Relaxed structures: amorphous SiO2/HfO2 with an oxide layer of 75% Ti and 25% Po

Each slab has the added oxide between SiO2 below and HfO2 above. Learned potentials melted, quenched and relaxed it. DFT then relaxed only its middle, for up to 12 steps.

A slab (Hf24O112Po2Si24Ti6), relaxed in r2SCAN:
168
Lattice="10.5 0 0 0 10.5 0 0 0 29" pbc="T T F"
O 4.976 3.59 5.357
O 7.311 4.863 5.408
O 5.118 6.359 5.417
O 6.064 8.851 5.469
O 5.819 0.955 5.558
O 8.28 0.032 5.69
O 0.345 1.408 5.736
O 8.697 2.614 5.663
O 3.318 1.573 5.835
Si 5.746 4.946 5.873
Si 4.845 2.131 6.109
Si 5.002 7.804 6.147
O 3.46 8.271 6.072
Si 6.719 10.214 6.094
Si 9.296 1.217 6.239
Si 8.514 4.124 6.221
O 9.864 5.05 6.166
Si 1.825 1.175 6.413
O 1.703 10.051 6.419
O 1.164 7.209 6.624
Si 2.095 8.552 6.899
Si 0.31 5.913 7.198
O 5.679 4.941 7.506
O 5.481 2.404 7.619
O 1.847 2.175 7.701
O 7.958 3.794 7.717
O 5.318 7.782 7.747
O 6.62 9.999 7.731
O 9.252 0.925 7.869
O 1.253 4.799 7.93
Si 6.4 3.652 8.19
O 9.771 6.56 8.223
O 2.117 8.838 8.497
Si 1.799 3.466 8.68
Si 5.643 9.071 8.68
O 8.858 8.914 8.898
O 4.357 10.012 8.998
Si 8.882 0.036 9.179
O 3.179 3.866 9.419
Si 9.645 7.571 9.488
Si 2.881 9.762 9.578
O 0.788 2.861 9.845
O 6.544 3.852 9.774
O 2.263 0.708 9.896
O 7.578 0.536 10.044
O 10.17 0.334 10.097
O 6.052 8.418 10.102
O 0.563 7.687 10.3
Si 0.872 1.342 10.435
O 2.803 6.291 10.381
O 8.699 6.96 10.63
Si 3.244 4.785 10.76
O 2.786 8.901 10.924
Si 1.97 7.503 11.101
Si 6.035 3.667 11.296
O 5.762 2.076 11.351
O 4.737 4.65 11.414
Si 6.817 0.847 11.464
Si 5.874 8.603 11.726
O 5.735 10.214 11.919
O 2.34 4.248 11.991
O 0.875 1.262 12.051
Si 8.606 7.293 12.208
O 7.32 8.258 12.369
O 7 3.951 12.537
O 4.691 7.893 12.51
O 7.885 0.924 12.676
O 1.999 7.239 12.711
O 9.876 8.04 12.918
O 9.515 3.389 12.965
O 8.47 5.905 12.956
Ti 10.242 1.819 13.4
Si 8.292 4.39 13.425
Ti 3.29 4.508 13.581
Po 3.095 1.135 13.702
Ti 3.333 7.862 13.833
O 4.4 3.118 13.892
O 2.927 9.649 13.969
O 4.128 5.999 14.157
O 1.342 2.155 14.332
Hf 7.465 10.429 14.488
Si 9.866 7.934 14.572
O 9.54 0.693 14.659
O 5.906 9.355 14.845
O 8.371 8.477 14.886
O 8.305 4.34 15.027
O 2.317 4.437 15.132
O 10.132 6.399 15.066
O 0.432 8.825 15.413
O 6.599 1.684 15.489
O 3.604 1.506 15.613
O 2.84 7.477 15.701
Ti 5.078 2.772 15.883
O 5.519 4.513 15.966
Ti 9.377 5.275 16.322
Hf 3.705 5.662 16.261
Ti 10.328 0.04 16.408
Hf 1.753 2.853 16.472
O 1.329 0.878 16.555
O 7.887 10.171 16.564
Po 6.681 8.41 16.672
O 0.015 3.827 16.874
O 3.538 3.533 17.153
O 7.86 5.891 17.235
Hf 1.277 7.703 17.238
O 9.441 1.352 17.474
Hf 7.412 1.574 17.455
O 5.328 9.716 17.478
O 4.987 6.401 17.706
O 10.191 6.544 17.66
O 5.641 2.631 17.823
O 2.366 5.906 17.752
O 10.457 9.363 17.823
O 8.094 3.365 18.116
Hf 6.381 4.707 18.108
O 1.677 2.735 18.644
O 7.591 8.434 18.709
O 2.39 8.192 18.759
Hf 10.052 2.957 18.904
O 7.301 0.51 19.154
Hf 3.649 2.85 19.199
Hf 8.801 6.471 19.287
Hf 3.594 6.718 19.282
Hf 9.124 9.893 19.306
Hf 5.579 9.948 19.378
O 4.466 4.618 19.633
O 7.114 5.472 19.653
O 4.565 1.143 19.769
O 9.949 4.762 19.771
O 10.019 1.171 19.873
O 4.912 8.132 19.874
O 9.851 8.128 19.929
O 3.446 2.945 21.48
O 8.697 2.941 21.479
O 3.448 6.438 21.475
O 8.695 6.443 21.475
O 3.446 9.954 21.472
O 8.694 9.953 21.471
O 0.721 2.943 21.678
O 5.971 2.94 21.669
O 0.718 6.44 21.672
O 5.97 6.436 21.675
O 0.719 9.944 21.668
O 5.968 9.939 21.672
Hf 4.852 1.19 21.961
Hf 10.102 1.193 21.963
Hf 4.853 4.686 21.966
Hf 10.105 4.689 21.966
Hf 4.858 8.188 21.962
Hf 10.106 8.193 21.959
Hf 2.189 2.941 23.066
Hf 7.436 2.937 23.061
Hf 2.191 6.44 23.057
Hf 7.441 6.437 23.06
Hf 2.19 9.945 23.056
Hf 7.441 9.942 23.057
O 3.479 1.193 23.434
O 8.728 1.189 23.436
O 3.481 4.692 23.438
O 8.728 4.692 23.434
O 3.482 8.194 23.427
O 8.733 8.194 23.428
O 1.037 1.19 23.49
O 6.285 1.19 23.486
O 1.04 4.694 23.492
O 6.288 4.685 23.491
O 1.044 8.193 23.48
O 6.294 8.188 23.487

A slab (Hf24O112Po2Si24Ti6), relaxed in r2SCAN:
168
Lattice="10.5 0 0 0 10.5 0 0 0 30" pbc="T T F"
O 4.485 0.013 5.306
O 4.401 7.62 5.368
O 4.502 2.638 5.852
O 2.312 8.982 5.946
Si 3.951 9.093 5.904
O 3.802 5.15 6.048
Si 5.057 1.201 6.303
O 6.688 1.162 6.468
Si 4.222 6.594 6.649
O 2.048 3.235 6.68
Si 3.596 3.694 6.696
O 0.42 6.954 7.082
Si 1.615 8.083 7.155
O 10.227 4.294 7.305
O 8.996 0.065 7.354
O 5.656 6.439 7.391
O 4.698 9.013 7.368
O 8.428 6.353 7.581
O 2.917 7.122 7.564
Si 7.608 0.792 7.784
O 4.47 0.941 7.82
Si 0.862 3.185 7.78
Si 9.959 5.845 7.821
O 0.477 1.61 7.963
O 0.916 9.347 7.956
Si 10.395 0.1 8.217
O 4.059 3.789 8.243
Si 6.963 6.134 8.283
Si 5.059 10.08 8.516
O 6.933 4.547 8.574
O 8.03 2.126 8.655
O 6.671 10.283 8.682
O 1.39 3.783 9.207
Si 7.079 3.17 9.4
O 10.229 5.878 9.405
O 5.692 2.389 9.563
Si 4.341 3.23 9.711
O 6.927 6.906 9.741
O 10.149 0.042 9.839
O 4.579 9.927 10.017
Si 0.68 4.856 10.211
O 3.268 2.211 10.338
O 3.293 7.774 10.424
O 1.981 5.599 10.714
O 2.083 10.094 10.701
O 4.646 4.42 10.788
O 7.562 3.251 10.937
Si 3.459 9.295 10.957
Si 0.654 0.236 11.085
Si 7.398 7.192 11.299
O 0.918 1.827 11.39
O 10.284 4.308 11.428
O 8.414 8.458 11.382
Si 2.609 6.808 11.51
Si 2.439 2.299 11.709
O 8.37 0.9 11.945
O 8.113 5.821 11.88
Si 7.597 2.299 12.242
Si 4.168 4.63 12.336
O 1.497 7.607 12.33
O 2.8 3.708 12.444
O 6.205 7.56 12.355
Si 9.185 4.8 12.516
O 3.72 6.19 12.536
O 3.829 9.215 12.525
O 0.224 10.001 12.502
O 2.928 1.223 12.824
O 6.226 1.897 13.032
O 8.496 3.38 13.136
Po 8.607 9.717 13.097
O 5.328 4.332 13.404
Ti 1.499 8.783 13.706
O 9.93 5.447 13.785
Hf 5.104 8.281 13.845
O 6.429 10.005 13.841
Si 5.91 0.999 14.387
Ti 2.636 1.504 14.553
O 8.987 0.64 14.719
O 0.961 2.579 14.704
O 0.373 7.931 14.664
O 3.063 8.178 14.704
O 4.381 0.574 14.946
Ti 6.07 4.918 15.014
O 5.509 6.555 14.955
O 1.516 10.429 15.096
O 3.338 3.002 15.204
O 2.103 5.583 15.177
Po 9.248 2.504 15.387
O 8.287 7.811 15.427
O 7.83 5.049 15.466
Hf 9.605 6.281 15.533
O 6.555 1.854 15.605
Ti 1.82 3.91 15.751
O 5.523 8.893 15.94
Ti 2.293 7.157 16.119
Si 0.984 0.175 16.624
O 5.327 4.14 16.636
O 10.418 4.467 16.574
O 10.479 1.465 16.844
O 0.589 6.992 16.936
Hf 4.157 9.997 16.908
Hf 7.177 8.235 16.958
O 2.384 0.73 17.286
O 8.318 2.424 17.341
O 3.521 6.387 17.34
O 2.665 8.687 17.31
O 0.015 9.652 17.4
O 2.148 3.487 17.534
Hf 6.379 2.584 17.68
O 4.794 1.268 17.806
O 7.567 9.961 17.939
Ti 4.984 5.402 18.015
O 6.182 6.761 18.022
O 8.659 7.215 18.112
Hf 9.209 0.837 18.474
Hf 0.356 4.294 18.587
O 4.873 9.071 18.581
Hf 0.005 7.977 18.681
Hf 3.055 2.074 18.81
O 6.522 4.355 18.856
Hf 3.36 7.674 19.172
O 7.121 1.546 19.441
O 10.256 2.381 19.401
O 0.993 6.076 19.354
Hf 7.577 5.988 19.523
O 9.206 4.926 19.59
O 4.137 5.609 19.627
Hf 6.371 10.014 19.744
O 1.647 8.512 19.84
O 9.828 9.983 19.79
O 1.972 3.652 19.914
O 4.588 2.874 19.972
O 2.156 1.014 20.206
O 7.204 8.348 20.411
O 4.756 0.385 20.567
O 9.766 7.551 20.645
O 4.147 7.905 20.946
Hf 0.829 2.425 21.189
Hf 3.586 4.242 21.217
Hf 6.158 2.26 21.38
Hf 0.478 6.019 21.473
O 7.03 6.025 21.483
Hf 0.359 9.381 21.498
O 7.039 0.369 21.642
O 2.495 5.74 21.787
Hf 3.398 0.649 22.021
O 0.088 4.073 22.068
Hf 8.261 7.692 22.103
O 0.047 0.905 22.164
O 2.646 2.577 22.194
O 5.28 4.201 22.296
O 2.113 9.704 22.325
O 8.068 2.78 22.359
O 1.026 7.615 22.573
Hf 3.117 7.772 22.577
O 9.203 9.371 22.72
O 5.114 1.391 22.845
O 9.324 6.114 22.809
Hf 8.836 1.03 23.28
Hf 5.922 5.914 23.319
O 4.234 9.505 23.277
Hf 6.154 9.956 23.259
O 6.72 7.984 23.429
Hf 8.96 4.156 23.494
O 4.168 6.645 23.821
O 7.306 4.915 24.293
O 7.394 0.337 24.449
O 9.559 2.501 24.398

A slab (Hf24O112Po2Si24Ti6), relaxed in r2SCAN:
168
Lattice="10.5 0 0 0 10.5 0 0 0 29" pbc="T T F"
O 0.985 2.749 5.156
O 1.237 5.369 5.283
O 4.037 5.784 5.354
O 2.121 0.061 5.53
O 10.129 0.573 5.531
O 2.299 7.861 5.508
O 9.185 4.072 5.739
O 6.572 4.59 5.842
Si 2.515 6.272 5.831
O 8.583 8.67 5.836
Si 1.067 1.28 5.865
O 7.373 2.01 5.918
Si 0.334 4.105 5.853
O 6.233 7.219 5.902
Si 5.492 5.781 6.168
Si 7.741 3.559 6.37
Si 1.964 9.177 6.405
Si 9.562 9.841 6.444
O 6.373 9.893 6.375
Si 7.108 8.425 6.535
Si 7.122 0.737 6.933
O 0.416 9.106 6.955
O 1.441 1.63 7.434
O 2.531 6.176 7.449
O 8.574 0.166 7.46
O 0.587 4.054 7.454
O 5.068 5.57 7.728
O 2.905 9.26 7.731
O 7.752 3.458 8.025
O 3.155 3.699 7.999
O 7.347 8.009 8.094
O 6.284 1.317 8.19
Si 1.657 3.068 8.171
Si 3.575 5.255 8.283
Si 7.42 2.269 9.059
Si 2.504 9.015 9.274
O 8.968 1.906 9.48
O 1.439 7.832 9.603
O 1.141 2.88 9.686
Si 7.778 7.896 9.65
O 9.378 7.983 9.792
O 3.344 5.493 9.872
O 1.858 10.386 9.859
O 3.88 8.648 10.023
O 7.276 6.468 10.204
O 6.702 2.544 10.444
Si 10.191 2.479 10.371
O 7.164 9.089 10.587
Si 0.222 7.822 10.672
O 5.584 4.629 11.037
O 9.746 3.87 11.099
Si 1.165 0.067 11.319
O 0.039 1.218 11.309
Si 6.33 5.999 11.434
Po 3.673 4.083 11.468
O 0.146 6.416 11.499
Si 4.216 8.35 11.567
O 5.246 7.154 11.691
O 0.417 9.137 11.651
Si 6.53 2.192 11.998
Si 6.714 9.65 12.034
Si 0.001 4.921 12.103
O 5.047 9.704 12.067
O 7.179 0.703 12.195
O 2.346 0.61 12.282
O 4.93 2.226 12.311
O 2.875 8.057 12.436
O 1.401 4.25 12.603
O 7.197 5.809 12.765
O 7.399 2.991 13.122
O 4.01 4.928 13.209
O 7.215 8.902 13.355
O 9.758 4.866 13.56
Po 3.743 0.909 13.747
O 10.22 2.131 13.772
O 2.701 2.681 14.196
Hf 7.886 4.803 14.27
Ti 2.898 7.989 14.282
Ti 8.366 1.737 14.447
Ti 0.819 3.336 14.354
O 4.583 8.287 14.395
O 2.397 9.944 14.666
O 6.914 0.776 15.073
Hf 3.999 4.196 15.159
O 3.035 6.219 15.238
Hf 6.35 9.103 15.168
O 1.08 7.794 15.265
O 9.422 0.363 15.489
O 5.01 2.426 15.461
O 8.353 3.117 15.484
O 5.836 4.983 15.504
O 7.959 6.187 15.705
Hf 0.855 0.134 15.754
O 4.919 10.327 15.826
O 0.629 4.615 15.881
O 1.003 2.055 16.058
Ti 1.476 6.333 16.172
Si 5.643 1.21 16.392
Si 6.511 6.128 16.422
O 5.879 7.605 16.511
O 7.72 9.183 16.701
O 3.127 4.094 16.921
Hf 8.821 0.174 17.504
O 6.953 1.251 17.532
O 0.403 9.803 17.458
O 4.591 1.258 17.742
Hf 0.328 3.338 17.683
O 1.748 7.043 17.873
O 8.964 4.332 18.049
O 9.387 6.999 18.028
O 9.414 1.96 18.148
O 6.533 5.976 18.054
Hf 7.197 8.086 18.406
Hf 3.523 2.808 18.504
O 5.872 3.48 18.562
Ti 0.008 8.234 18.588
O 1.662 2.338 18.711
Ti 7.682 3.072 18.726
O 8.95 9.288 18.981
O 6.006 9.394 19.121
O 0.689 4.798 19.209
Hf 5.771 0.801 19.524
O 3.72 4.509 19.606
Hf 9.246 5.607 19.621
Hf 2.384 6.045 19.637
Hf 5.681 5.237 19.772
O 7.474 1.747 20.047
O 4.193 6.879 20.025
O 7.629 4.388 20.109
O 7.641 7.002 20.085
O 0.533 7.284 20.098
O 4.183 1.809 20.166
O 5.847 0.584 21.75
O 9.348 0.584 21.746
O 5.846 5.838 21.75
O 2.338 0.581 21.752
O 2.336 5.833 21.754
O 9.343 5.837 21.756
O 5.844 3.109 21.942
O 9.342 3.111 21.944
O 2.351 8.358 21.949
O 5.851 8.361 21.941
O 9.354 8.359 21.949
O 2.341 3.105 21.952
Hf 0.59 1.991 22.235
Hf 4.094 1.993 22.237
Hf 7.595 1.993 22.231
Hf 0.6 7.241 22.242
Hf 4.1 7.244 22.236
Hf 7.6 7.244 22.236
Hf 2.342 4.576 23.337
Hf 5.845 4.578 23.331
Hf 9.342 4.577 23.337
Hf 2.351 9.827 23.337
Hf 5.853 9.826 23.332
Hf 9.353 9.829 23.333
O 0.595 0.616 23.707
O 4.097 0.618 23.706
O 7.604 0.618 23.701
O 0.594 5.866 23.714
O 4.093 5.868 23.703
O 7.591 5.87 23.709
O 0.588 3.424 23.764
O 4.096 3.428 23.762
O 7.592 3.427 23.76
O 0.605 8.674 23.769
O 4.106 8.676 23.764
O 7.6 8.677 23.762

A slab (Hf24O112Po2Si24Ti6), relaxed in r2SCAN:
168
Lattice="10.5 0 0 0 10.5 0 0 0 29" pbc="T T F"
O 5.09 1.649 5.273
O 2.459 2.173 5.289
O 3.092 10.142 5.256
O 7.808 2.2 5.538
O 2.63 7.328 5.563
Si 3.602 1.123 5.759
O 6.095 4.151 5.8
O 10.441 2.784 5.853
O 2.141 4.635 5.947
O 9.418 0.23 6.017
Si 6.279 2.517 5.99
O 0.182 6.115 6.009
Si 3.26 8.761 6.106
Si 1.507 3.139 6.186
Si 9.194 1.832 6.315
Si 1.749 6.162 6.339
O 4.846 8.746 6.33
O 8.343 5.433 6.446
O 9.32 8.074 6.573
O 6.265 6.781 6.745
Si 6.777 5.261 6.79
Si 9.443 6.507 6.945
O 7.219 9.412 6.868
Si 8.832 9.543 6.969
Si 6.088 8.315 7.236
O 3.617 1.126 7.389
O 6.202 2.205 7.589
O 2.619 8.9 7.584
O 1.699 2.822 7.78
O 8.988 1.961 7.94
O 1.749 6.509 7.946
O 6.53 4.688 8.29
Si 3.077 2.262 8.417
O 4.138 3.494 8.517
O 9.324 9.931 8.468
O 9.465 6.393 8.576
Si 5.746 3.326 8.667
Si 2.61 7.685 8.658
O 5.972 8.357 8.868
O 3.969 6.852 8.972
Si 9.361 0.907 9.188
O 2.806 1.607 9.836
Si 5.177 7.403 9.901
O 0.301 0.922 9.973
O 1.831 8.025 10.051
O 6.189 3.321 10.221
Si 9.189 6.218 10.159
O 8.285 1.17 10.378
O 5.953 6.099 10.353
O 8.247 4.982 10.635
O 8.65 7.655 10.697
Si 1.509 1.615 10.806
Si 6.641 4.748 10.915
O 0.179 5.974 10.868
O 1.007 3.129 11.079
O 4.598 8.354 11.056
Si 1.403 7.059 11.266
O 4.613 0.205 11.741
O 2.437 5.92 11.791
Si 7.811 0.916 11.91
O 6.977 9.991 11.864
O 2.161 1.053 12.203
O 4.151 2.899 12.21
Ti 1.115 4.478 12.242
Si 5.41 9.281 12.175
O 6.011 4.7 12.409
O 0.71 7.942 12.448
Si 3.776 1.33 12.522
O 6.37 7.799 12.547
O 6.916 2.044 12.604
Po 8.264 8.17 12.634
O 9.056 0.612 12.928
Ti 4.228 4.695 12.983
O 8.42 6.204 13.173
O 10.288 4.388 13.425
O 2.332 4.079 13.565
O 4.936 9.243 13.777
Ti 5.823 2.427 14.042
O 4.293 6.241 14.026
O 4.395 1.296 14.074
Si 0.942 8.011 14.084
O 2.494 7.991 14.296
O 4.819 3.936 14.642
Ti 9.226 5.603 14.629
O 0.276 9.373 14.621
Hf 9.691 0.451 14.803
O 0.187 6.728 14.757
O 0.683 1.798 14.929
Ti 4.162 8.196 14.954
O 6.977 2.382 15.414
Po 1.038 3.685 15.375
O 8.142 9.823 15.501
O 9.291 3.852 15.733
Ti 4.512 5.467 15.758
O 8.137 6.356 15.889
O 5.353 7.066 16.135
O 2.83 5.819 16.243
O 3.57 9.318 16.298
O 2.381 3.216 16.929
O 9.349 1.142 16.961
Hf 8.12 2.837 17.033
O 5.571 4.816 17.291
Hf 7.735 10.053 17.364
Hf 7.071 6.366 17.472
O 6.713 1.21 17.741
O 0.409 4.955 17.675
O 0.969 8.065 17.685
O 6.67 8.392 17.843
O 1.667 0.951 17.893
Hf 2.489 9.476 17.887
Hf 2.026 6.171 18.029
O 7.954 4.579 18.089
Si 2.347 2.43 18.315
O 3.386 7.715 18.612
O 3.893 2.443 18.828
O 9.149 9.852 18.809
O 8.8 6.775 18.861
Hf 10.374 1.072 19.028
O 9.284 2.753 18.987
O 4.058 10.121 18.973
O 3.179 5.007 19.081
Hf 5.008 4.484 19.215
Hf 9.701 4.838 19.164
Hf 5.399 1.139 19.28
Hf 10.22 8.148 19.273
Hf 5.177 8.324 19.268
O 1.31 2.718 19.57
O 5.959 6.356 19.555
O 1.044 9.813 19.736
O 6.24 2.93 19.796
O 0.798 6.397 19.776
O 6.408 9.928 19.821
O 5.082 1.136 21.372
O 10.333 1.141 21.36
O 5.078 4.631 21.373
O 10.328 4.637 21.36
O 5.08 8.127 21.373
O 10.33 8.138 21.362
O 2.362 1.136 21.555
O 7.611 1.134 21.565
O 2.358 4.64 21.558
O 7.605 4.631 21.573
O 2.36 8.138 21.558
O 7.608 8.133 21.568
Hf 1.245 2.887 21.839
Hf 1.244 6.388 21.841
Hf 1.245 9.888 21.841
Hf 6.494 2.881 21.86
Hf 6.494 6.382 21.86
Hf 6.497 9.883 21.855
Hf 3.828 1.134 22.952
Hf 9.086 1.135 22.951
Hf 3.827 4.635 22.954
Hf 9.085 4.632 22.952
Hf 3.827 8.134 22.954
Hf 9.084 8.134 22.951
O 5.124 2.881 23.332
O 10.381 2.887 23.317
O 5.125 6.38 23.332
O 10.38 6.385 23.318
O 5.123 9.884 23.323
O 10.379 9.89 23.316
O 2.681 2.887 23.368
O 7.938 2.881 23.385
O 2.681 6.388 23.373
O 7.939 6.385 23.382
O 2.68 9.886 23.376
O 7.938 9.886 23.382

A slab (Hf24O112Po2Si24Ti6), relaxed in r2SCAN:
168
Lattice="10.5 0 0 0 10.5 0 0 0 29" pbc="T T F"
O 4.387 8.602 5.179
O 2.157 7.042 5.319
O 7.006 9.18 5.344
O 1.742 9.541 5.397
O 4.971 0.527 5.589
O 9.665 8.575 5.606
Si 2.89 8.423 5.754
Si 5.517 9.542 5.896
O 5.868 2.868 6.033
O 10.315 5.756 5.998
O 10.125 0.453 6.126
O 2.182 4.626 6.058
O 7.888 6.806 6.102
O 8.047 4.34 6.203
Si 8.16 8.385 6.178
Si 0.329 9.527 6.216
O 3.144 2.26 6.342
Si 1.388 6 6.296
Si 4.702 1.822 6.5
O 0.4 2.81 6.517
Si 8.85 5.644 6.667
Si 1.938 3.24 6.821
Si 7.188 3.207 6.925
Si 9.874 1.693 7.098
O 8.286 2.009 7.081
O 3.113 8.473 7.371
O 5.635 9.435 7.509
O 1.496 6.551 7.828
O 8.072 8.752 7.772
O 0.643 9.047 7.754
O 4.987 1.571 8.093
O 8.966 5.626 8.291
Si 1.843 8.073 8.295
O 1.97 3.516 8.406
O 6.578 3.609 8.395
O 10.328 1.296 8.583
Si 6.776 9.222 8.636
Si 6.214 1.833 9.088
O 6.958 0.355 9.164
Si 9.603 5.857 9.785
O 2.275 8.039 9.842
O 6.387 8.244 9.832
O 9.988 7.484 9.924
Si 1.654 3.811 10.014
O 0.275 4.789 10.001
Si 10.437 1.237 10.179
Po 4.696 4.179 10.276
O 2.574 5.387 10.37
O 5.732 2.404 10.488
O 0.863 2.445 10.638
O 0.344 10.162 10.562
O 3.095 3.108 10.692
O 8.964 1.487 10.849
O 4.505 6.848 10.813
Si 2.853 6.898 10.874
Si 9.968 8.798 10.911
O 8.503 5.591 10.992
O 8.454 9.407 11.059
Si 5.69 7.868 11.256
Si 8.208 0.376 11.732
O 6.659 0.661 11.992
O 4.9 9.086 11.951
O 5.461 4.557 12.065
O 2.354 7.318 12.338
O 6.738 7.304 12.376
O 10.337 8.235 12.38
Po 8.368 6.222 12.975
Ti 5.36 10.487 12.986
O 4.034 1.147 13.105
O 8.762 0.388 13.236
Ti 1.427 8.428 13.476
O 2.316 2.981 13.74
Si 5.375 4.664 13.672
O 7.015 4.936 14.039
O 0.295 4.803 14.108
O 4.371 5.859 14.082
O 10.34 2.217 14.241
Si 3.642 2.22 14.273
O 4.882 3.268 14.322
O 2.789 9.366 14.332
Si 9.745 0.742 14.432
Si 0.95 3.372 14.499
O 0.278 10.004 14.458
O 5.878 10.166 14.775
O 0.847 7.595 14.921
O 8.883 6.345 15.335
O 3.419 1.412 15.67
O 8.831 0.7 15.818
Hf 4.034 9.794 15.842
Hf 0.41 5.748 15.946
Ti 4.235 6.25 15.892
O 4.739 7.934 16
O 1.329 3.632 16.076
O 6.379 1.898 16.31
O 5.612 5.159 16.26
Hf 0.8 9.29 16.331
Ti 6.891 0.229 16.386
Hf 7.579 5.158 16.392
O 2.422 6.172 16.444
O 0.893 0.879 16.537
O 2.599 9.142 17.165
O 9.733 4.871 17.335
Ti 1.929 2.16 17.436
O 0.304 7.489 17.392
O 7.473 9.125 17.524
O 5.229 10.469 17.454
Ti 9.645 1.039 17.622
O 3.741 3.264 17.854
O 7.164 3.787 17.885
O 7.375 6.419 17.895
O 10.042 9.775 17.873
Hf 5.586 2.44 18.139
O 7.886 1.053 18.266
O 0.177 2.443 18.28
Hf 2.369 7.308 18.324
Hf 8.914 7.771 18.298
O 4.059 6.314 18.535
O 2.651 1.008 18.574
O 1.571 5.781 19.203
Hf 0.017 4.432 19.316
Hf 3.482 4.609 19.4
Hf 6.935 10.019 19.375
Hf 7.415 4.989 19.496
Hf 3.772 10.16 19.488
O 9.156 6.132 19.592
O 5.429 1.075 19.653
O 5.435 3.889 19.794
O 2.329 8.705 19.777
O 5.345 8.872 19.835
O 1.846 3.471 19.889
O 8.776 3.587 19.936
O 8.533 8.816 19.898
O 0.114 4.775 21.538
O 3.615 4.776 21.54
O 7.116 4.773 21.539
O 0.122 10.027 21.534
O 3.621 10.021 21.535
O 7.116 10.025 21.537
O 3.618 2.248 21.725
O 7.113 2.247 21.73
O 0.115 2.25 21.732
O 0.112 7.499 21.733
O 3.615 7.496 21.736
O 7.119 7.495 21.727
Hf 1.866 3.365 22.018
Hf 5.364 3.367 22.02
Hf 8.864 3.365 22.02
Hf 1.865 8.612 22.018
Hf 5.368 8.613 22.019
Hf 8.865 8.615 22.018
Hf 0.117 0.777 23.119
Hf 3.618 0.777 23.117
Hf 7.114 0.779 23.121
Hf 0.11 6.027 23.124
Hf 3.612 6.027 23.125
Hf 7.116 6.029 23.122
O 1.869 1.923 23.542
O 5.363 1.928 23.548
O 8.863 1.928 23.547
O 1.863 4.731 23.494
O 5.362 4.735 23.495
O 8.863 4.735 23.494
O 1.859 7.174 23.548
O 5.368 7.176 23.546
O 1.87 9.982 23.489
O 5.369 9.984 23.491
O 8.869 9.988 23.486
O 8.861 7.179 23.553
